Relaxed surfaces of MoTa3S6 (P6322)

Miller indices refer to the conventional cell with roughly a = 5.7 Å, c = 12.4 Å. A slab's termination, or an adsorbate's site, needn't be the most stable one. Unless it was free, the lattice is the bulk crystal's, which may come from another functional.

A (0001) slab (4 Mo, 24 S and 12 Ta atoms), relaxed in r2SCAN+D4:
40
Lattice="5.7374 0 0 0 9.9556 0 0 0 27.194" pbc="T T F"
Mo 2.855 8.291 7.542
S 4.834 8.306 8.945
S 1.886 0.057 8.962
S 4.788 1.673 8.962
S 1.912 3.324 8.971
S 4.776 4.958 8.959
S 1.901 6.573 8.962
Ta 5.721 0.022 10.535
Ta 2.888 1.684 10.522
Ta 0.002 3.32 10.533
Ta 2.889 4.955 10.539
Ta 5.716 6.614 10.515
Ta 2.865 8.296 10.544
S 4.803 1.667 12.114
S 1.903 3.333 12.109
S 4.779 4.956 12.113
S 1.924 6.629 12.081
S 4.775 8.307 12.087
S 1.904 9.953 12.085
Mo 2.867 1.661 13.601
Mo 0.002 6.639 13.595
S 0.944 1.651 15.114
S 3.831 3.329 15.109
S 0.964 4.975 15.11
S 3.803 6.644 15.082
S 0.966 8.31 15.086
S 3.827 9.933 15.082
Ta 2.89 1.636 16.681
Ta 0.004 3.319 16.651
Ta 2.885 4.999 16.66
Ta 5.718 6.662 16.673
Ta 2.867 8.297 16.663
Ta 5.717 9.933 16.657
S 0.968 1.595 18.233
S 0.982 5.034 18.234
S 3.818 6.651 18.233
S 0.956 8.302 18.225
S 3.83 9.936 18.237
S 3.772 3.328 18.251
Mo 0.013 3.313 19.654

A (0001) slab (4 Mo, 24 S and 12 Ta atoms), relaxed in r2SCAN+D4 with the first 20 atoms held:
40
Lattice="5.7374 0 0 0 9.9556 0 0 0 25.691" pbc="T T F"
Ta 0 0 10.523
Ta 2.865 1.654 10.493
Ta 2.868 4.978 10.523
Ta 5.734 6.632 10.493
Ta 5.734 3.324 10.554
Ta 2.865 8.301 10.554
S 1.905 0.005 12.094
S 4.77 1.652 12.089
S 1.923 3.322 12.091
S 4.774 4.982 12.094
S 1.901 6.629 12.089
S 4.792 8.3 12.091
Mo 2.869 1.657 13.597
Mo 0 6.635 13.597
S 3.832 0.005 15.1
S 0.967 1.652 15.105
S 3.814 3.322 15.103
S 0.964 4.982 15.1
S 3.836 6.629 15.105
S 0.946 8.3 15.103
Mo 0.003 3.318 7.464
Mo 2.872 8.296 7.464
S 1.879 0.036 8.933
S 4.764 1.615 8.937
S 1.955 3.329 8.937
S 4.748 5.013 8.933
S 1.896 6.592 8.937
S 4.824 8.307 8.937
Ta 0.002 0.002 16.67
Ta 2.877 1.659 16.691
Ta 0.002 3.318 16.662
Ta 2.87 4.98 16.67
Ta 0.009 6.637 16.691
Ta 2.87 8.295 16.662
S 0.949 1.662 18.226
S 3.834 3.33 18.228
S 0.962 4.964 18.228
S 3.818 6.64 18.226
S 0.966 8.308 18.228
S 3.831 9.942 18.228
